Relaxed structures: amorphous As48Si11.5Se40.5

A learned potential made each cell by melting and quenching, and set its density. DFT then relaxed only the atoms.

A cell of the glass (As38Se32Si9), relaxed in r2SCAN-D3:
79
Lattice="13.3584 0 0 0 13.3584 0 0 0 13.3584" pbc="T T T"
As 2.497 6.967 0.026
Se 5.078 9.439 0.593
As 12.475 9.784 0.736
Se 7.089 0.943 0.764
As 4.308 5.573 1.077
Se 1.143 11.079 1.095
As 2.511 2.237 1.331
As 6.552 7.89 1.666
Se 10.604 13.235 1.746
As 0.951 4.037 1.835
Se 12.924 7.827 2.136
Si 8.776 1.163 2.303
As 1.956 7.788 2.279
As 8.505 9.316 2.42
Se 9.44 3.365 2.491
As 2.847 5.251 3.028
As 3.638 2.758 3.45
Se 7.276 11.155 3.393
Se 0.484 0.395 3.833
Se 11.427 10.378 4.069
As 8.781 7.616 4.207
Se 8.001 0.879 4.415
As 8.14 3.316 4.514
As 4.958 6.085 4.561
Si 1.719 2.161 4.706
Se 5.03 8.361 4.663
Se 3.066 11.075 4.844
As 11.136 8.175 4.988
Se 0.207 3.831 5.247
Si 8.04 10.855 5.529
Si 1.539 12.64 5.513
As 10.324 11.399 5.979
Se 1.406 7.988 6.129
As 7.853 8.63 6.251
Se 9.676 3.544 6.397
Se 2.566 1.052 6.531
Si 2.174 10.061 6.672
Se 6.632 12.061 6.936
Se 4.129 3.731 7.019
As 4.72 6.065 7.018
As 10.226 9.156 7.121
Se 0.394 11.47 7.099
Se 7.146 5.805 7.345
As 0.961 4.614 7.402
As 7.526 3.446 7.538
Se 12.285 5.876 7.817
As 0.066 7.941 8.165
Se 3.719 10.141 8.379
As 9.498 0.227 8.487
As 0.41 2.419 8.545
As 5.008 0.742 8.804
As 7.887 11.749 9.005
As 4.497 3.114 9.327
As 11.443 12.626 9.624
Se 1.767 7.14 9.687
Se 8.122 3.599 9.887
As 2.912 13.306 9.862
Se 12.052 3.225 10.05
Si 8.403 1.371 10.237
As 2.287 2.388 10.179
As 2.685 9.243 10.381
As 0.465 10.447 10.648
As 6.566 13.241 10.631
Si 11.849 1.155 10.966
Se 5.898 6.852 11.498
As 5.785 9.269 11.635
As 2.531 4.367 11.703
Se 10.888 11.407 11.668
Se 8.183 9.26 11.929
Se 9.827 1.589 12.144
Se 13.137 8.643 12.079
Se 3.441 12.509 12.084
Se 0.214 0.78 12.419
Si 1.209 11.987 12.38
As 7.797 7.104 12.964
As 0.709 5.226 13.091
Si 9.636 12.732 13.072
As 4.119 3.399 13.262
As 7.492 12.001 13.275

A cell of the glass (As38Se32Si9), relaxed in r2SCAN-D3:
79
Lattice="13.3584 0 0 0 13.3584 0 0 0 13.3584" pbc="T T T"
Se 4.525 4.428 0.034
As 11.584 6.862 0.206
As 8.611 7.597 0.213
Si 4.07 12.574 0.337
Se 7.465 0.729 0.41
Se 6.202 8.098 0.419
Se 9.513 11.02 0.475
As 0.447 5.04 0.888
As 10.747 2.647 1
Se 2.48 7.962 1.107
As 6.009 5.842 1.282
Se 2.258 11.734 1.436
Se 12.417 8.731 1.457
As 2.832 4.134 1.719
As 6.006 12.667 1.753
As 8.873 4.072 1.916
Si 7.533 2.031 2.31
Se 12.519 3.591 2.349
As 10.346 9.652 2.305
As 3.354 9.841 2.413
Si 2.826 6.307 2.682
As 5.232 1.398 2.872
As 11.355 11.761 3.161
As 8.96 12.344 3.453
As 9.05 1.36 4.08
As 4.49 7.262 4.11
As 0.951 6.28 4.175
As 1.624 9.833 4.161
As 3.729 3.621 4.691
Se 7.01 4.721 4.803
Si 5.419 0.548 5.121
Se 10.255 6.448 5.216
As 4.794 11.543 5.33
Se 2.396 11.822 5.263
Se 1.534 4.3 5.444
As 2.452 7.848 5.43
Se 11.913 11.009 5.411
As 4.937 5.489 5.777
As 8.484 11.774 5.81
As 7.628 0.77 6.038
Si 8.614 5.314 6.336
Se 4.053 1.912 6.397
As 9.637 8.379 6.584
Se 10.631 12.502 6.665
Se 9.472 3.433 7.348
Si 4.734 11.127 7.726
As 5.933 7.927 7.916
As 8.209 6.92 8.034
Se 3.026 9.591 8.105
Se 11.402 8.634 8.212
Se 6.618 10.147 8.629
Se 0.268 12.018 8.594
Se 12.438 4.976 8.821
Se 4.344 13.07 8.824
As 5.51 4.559 8.894
Se 11.832 1.506 9.41
As 2.386 6.094 9.518
Se 3.337 3.876 9.64
As 8.891 3.976 9.634
As 10.845 6.804 9.662
As 1.66 10.448 9.865
Se 6.782 2.945 10.173
As 5.825 6.767 10.17
Si 12.202 12.747 10.243
Se 10.132 11.805 10.475
Si 0.346 5.403 10.627
Si 3.216 12.096 10.551
As 10.077 2.151 10.906
As 1.848 0.579 11.21
Se 3.728 7.215 11.167
Se 8.988 8.438 11.286
Se 12.666 7.402 11.435
As 10.71 10.042 12.018
Se 4.725 11.193 11.999
As 0.212 3.616 12.22
Se 13.337 12.688 12.225
As 11.113 3.968 12.295
Se 3.269 1.247 12.996
As 7.925 5.174 13.247

A cell of the glass (As38Se32Si9), relaxed in r2SCAN-D3:
79
Lattice="13.3584 0 0 0 13.3584 0 0 0 13.3584" pbc="T T T"
As 7.011 0.02 0.005
Se 4.027 2.776 0.204
As 7.458 4.37 0.34
As 5.194 11.865 0.295
As 7.985 8.222 0.436
Se 2.259 9.136 0.463
Se 9.807 11.607 0.838
Si 1.984 3.537 0.956
As 10.741 6.393 1.239
As 9.045 2.769 1.289
Se 1.835 5.754 1.548
As 5.843 7.424 1.47
Se 0.119 11.76 1.532
Se 3.821 12.712 2.101
Si 3.938 1.626 2.188
As 10.862 4.142 2.245
Se 9.332 8.004 2.408
As 7.091 5.514 2.451
Se 1.947 2.475 2.994
As 10.392 12.303 3.08
As 12.121 10.548 3.219
Se 7.015 10.277 3.255
Se 5.736 2.108 3.481
As 5.188 4.465 3.634
Si 8.724 11.049 4.316
Se 3.442 9.451 4.377
As 9.914 3.93 4.552
Se 1.548 12.917 4.633
As 13.012 5.372 5.022
As 1.388 8.286 5.068
Si 13.033 11.672 5.118
Se 9.917 6.226 5.296
Se 2.019 4.942 5.472
Se 11.995 3.302 5.626
Si 2.685 11.206 5.581
As 6.667 4.518 5.655
Se 10.107 9.667 5.681
As 7.604 6.795 5.806
Se 8.197 12.53 6.037
As 11.72 13.069 6.518
Se 0.797 10.129 6.594
Se 4.243 12.089 6.947
As 1.951 6.801 6.992
Se 12.893 6.663 7.091
As 4.837 4.808 7.318
As 9.95 11.47 7.283
As 5.588 2.473 7.751
Se 5.701 8.598 7.973
Si 7.955 6.177 8.132
Se 9.111 4.213 8.293
Se 13.353 12.99 8.329
As 3.935 10.146 8.352
As 7.643 9.715 8.927
As 3.783 1.769 9.242
Se 9.118 7.829 9.266
As 6.022 5.559 9.359
As 7.171 3.33 9.52
As 6.621 13.172 9.525
As 12.521 11.262 9.819
Se 12.376 3.587 10.147
As 5.05 11.446 10.195
Se 2.842 3.779 10.26
Se 1.386 10.511 10.452
As 0.978 2.3 10.706
As 5.392 1.2 11.138
Se 1.386 6.853 11.293
As 6.687 9.946 11.258
As 7.959 12.131 11.542
Se 12.056 12.83 11.574
As 3.755 12.791 11.762
Si 0.838 8.956 12.034
As 11.868 3.947 12.487
Se 11.963 9.175 12.493
Se 10.108 2.279 12.551
Se 4.896 6.568 12.729
As 9.026 6.097 12.848
As 0.312 2.368 13.12
Si 2.704 6.98 13.179
Si 11.892 11.351 13.323

A cell of the glass (As38Se32Si9), relaxed in r2SCAN-D3:
79
Lattice="13.3584 0 0 0 13.3584 0 0 0 13.3584" pbc="T T T"
As 2.34 0.532 0.08
As 10.947 7.578 0.071
Se 9.725 13.259 0.103
Se 12.567 1.537 0.222
As 1.282 2.753 0.421
As 4.265 3.329 0.361
Se 6.426 4.389 0.459
Se 12.831 6.12 0.533
As 10.853 3.06 0.824
Si 3.651 8.346 0.981
As 7.129 12.319 1.13
Se 5.939 8.149 1.175
As 12.738 10.041 1.617
As 1.797 10.71 1.92
As 9.752 1.118 2.033
Si 11.805 4.822 2.161
Se 4.921 11.972 2.23
As 7.292 1.166 2.323
As 2.123 1.425 2.373
Se 8.346 10.769 2.548
Se 4.178 2.599 2.697
As 9.838 6.012 2.796
Se 12.184 11.945 2.877
Se 2.593 8.646 2.966
As 0.184 4.75 3.817
Se 11.02 7.708 3.975
As 9.431 12.313 3.97
Se 9.401 4.276 4.392
Si 5.525 12.374 4.351
As 7.431 0.424 4.617
As 7.007 4.234 4.725
Se 12.865 1.112 4.751
As 12.99 6.806 5.067
Se 3.781 0.016 5.464
Si 12.985 3.235 5.575
Se 5.797 10.499 5.64
As 12.205 10.851 5.667
Se 9.793 10.979 5.929
As 6.635 6.213 6.236
Se 2.251 10.112 6.565
Si 12.565 13.09 6.597
As 2.584 5.644 6.668
Si 4.062 11.49 6.734
As 7.549 3.041 6.84
Se 1.597 3.314 7.044
As 11.603 6.187 7.037
As 11.283 3.708 7.119
As 5.122 2.879 7.335
As 4.845 5.316 7.767
Se 8.042 5.21 7.9
Se 10.876 0.374 7.999
Se 12.316 9.965 8.035
As 1.017 13.211 8.127
Si 13.188 3.776 8.575
As 1.126 10.749 8.621
Se 1.948 6.728 8.684
As 6.459 13.205 8.694
Se 7.156 9.632 8.761
Se 4.363 11.951 8.942
As 13.068 6.084 9.082
As 9.072 8.277 9.142
As 5.915 2.133 9.557
As 12.54 0.227 9.756
Se 13.159 2.491 10.414
As 3.684 1.738 10.517
As 10.107 10.013 10.619
Se 3.193 4.005 10.689
Se 7.367 12.696 10.859
Se 6.101 6.756 10.953
As 6.542 10.411 11.002
Si 8.23 7.546 11.234
As 12.079 8.869 11.585
Se 9.738 6.005 12.026
As 8.414 9.605 12.389
As 4.627 1.087 12.763
Se 12.433 10.952 12.763
Si 5.508 6.376 13.127
Se 3.22 6.398 13.221
Se 2.826 10.105 13.156

A cell of the glass (As38Se32Si9), relaxed in r2SCAN-D3:
79
Lattice="13.3584 0 0 0 13.3584 0 0 0 13.3584" pbc="T T T"
Se 11.333 13.203 0.238
Se 8.744 6.393 0.556
As 3.468 8.409 0.653
Se 6.619 11.616 0.839
Se 10.818 9.361 0.894
Se 1.615 0.817 0.967
Si 12.121 11.209 1.074
As 7.196 9.257 1.23
As 6.185 1.409 1.376
As 1.864 9.975 1.703
Si 12.9 0.489 1.779
Se 4.875 3.388 1.854
Se 8.441 2.007 2.037
As 1.038 6.28 2.327
As 9.961 5.625 2.503
As 3.444 6.803 2.56
As 9.182 9.681 2.626
As 1.578 2.593 2.705
Se 12.492 2.459 2.831
Si 5.762 11.51 2.956
Se 12.737 11.974 3.15
As 0.532 8.503 3.244
As 9.091 13.311 3.166
Se 5.88 9.24 3.263
Se 3.702 12.232 3.511
As 7.835 5.924 3.735
As 9.677 7.59 3.929
As 1.196 5.027 4.43
As 2.74 8.402 4.382
Se 7.095 12.702 4.391
As 4.215 1.038 4.598
Se 1.86 1.376 4.8
Se 4.736 4.401 4.953
As 9.837 1.221 5.188
As 7.534 2.348 5.235
As 12.388 5.62 5.406
Se 8.217 4.727 5.933
As 2.397 6.559 5.973
Se 8.96 10.684 6.34
Si 5.909 5.324 6.521
Se 6.058 7.649 6.499
As 4.91 11.475 6.767
As 0.191 7.217 6.912
As 2.524 10.883 7.048
As 4.48 0.583 7.071
As 9.549 12.928 7.094
As 12.529 3.833 7.177
As 6.905 1.181 7.346
Se 1.534 3.716 7.499
As 12.02 12.75 7.521
Se 10.283 7.351 7.57
Se 12.395 10.381 7.584
Si 10.27 9.627 7.881
As 2.843 8.83 8.466
Se 5.39 4.601 8.638
As 0.344 5.408 8.688
As 5.244 8.339 8.666
As 9.14 3.897 8.983
As 5.738 10.761 8.955
Se 2.138 12.047 9.147
As 6.851 2.798 9.199
Si 9.944 7.375 9.835
As 11.761 13.039 9.995
Se 12.464 1.996 10.092
Se 9.487 9.626 10.061
As 3.541 10.467 10.247
Se 9.415 0.358 10.419
As 8.248 5.771 10.352
Si 10.28 2.469 10.572
As 3.403 5.911 11.152
Se 11.579 6.721 11.32
Se 2.79 3.66 11.919
Si 9.807 5.466 12.109
Se 6.231 1.986 12.38
Se 1.98 7.407 12.406
Se 5.404 5.857 12.513
Se 10.256 3.339 12.692
Si 4.804 3.694 12.951
Se 0.519 10.543 13.136

A cell of the glass (As38Se32Si9), relaxed in r2SCAN-D3:
79
Lattice="13.3584 0 0 0 13.3584 0 0 0 13.3584" pbc="T T T"
Si 10.057 12.193 0.551
As 4.305 11.015 0.762
As 0.836 11.518 0.86
Si 3.112 0.728 0.959
Se 7.578 5.63 0.958
Se 8.03 11.33 1.214
As 6.582 7.812 1.252
Si 12.765 1.364 1.491
As 2.345 9.674 1.581
Si 6.99 13.324 1.622
Se 4.398 7.181 1.881
Se 11.736 3.339 2.014
As 4.707 12.903 2.337
Se 11.325 13.085 2.281
Se 1.487 1.258 2.555
Se 5.353 3.559 2.651
As 7.546 3.003 3.483
Se 7.791 0.609 3.655
Se 7.619 9.695 4.298
As 12.087 6.862 4.736
Se 8.659 5.989 4.759
Se 0.985 7.677 4.835
As 4.396 3.48 4.925
Se 4.08 9.362 5.348
As 4.938 5.942 5.361
Si 8.712 8.136 5.599
As 6.052 10.768 5.718
As 6.663 2.875 5.806
As 13.326 3.371 5.798
As 10.977 8.831 5.809
Se 11.326 2.017 5.938
Se 1.147 0.363 6.38
As 7.064 5.245 6.429
As 12.081 5.33 6.694
As 3.024 12.381 6.869
Se 9.006 11.781 7.1
As 0.925 8.327 7.153
Si 3.333 8.48 7.311
As 3.547 2.779 7.618
As 4.712 0.609 7.704
Se 4.315 6.443 7.671
As 0.844 5.916 7.758
As 1.068 2.258 7.855
As 7.953 8.117 7.86
As 7.152 10.449 7.969
As 10.456 8.12 8.15
Si 10.951 1.937 8.21
Se 8.707 2.196 8.534
As 9.256 4.511 9.085
Si 9.997 11.879 9.145
Se 11.766 13.336 9.115
Se 3.912 9.615 9.21
As 2.569 11.676 9.227
Se 11.186 9.926 9.527
Se 4.343 3.342 9.793
As 11.473 3.678 9.825
As 12.835 5.759 9.833
As 4.478 13.092 10.035
Se 8.398 12.244 10.748
As 3.048 1.606 10.85
Se 1.297 4.636 10.925
Se 8.028 4.347 11.163
Se 8.315 8.139 11.511
Se 4.966 6.364 11.587
Se 0.327 8.451 12.008
As 9.527 0.481 12.204
As 6.054 8.415 12.242
As 12.968 10.745 12.229
Si 8.738 6.092 12.427
Se 13.221 1.366 12.598
As 2.601 8.913 12.599
As 2.641 12.338 12.785
As 11.308 3.794 12.885
Se 10.972 6.188 12.864
Se 3.909 2.422 12.995
As 0.404 3.787 12.998
Se 7.551 1.402 13.248
As 3.207 6.563 13.157
Se 10.886 10.161 13.305
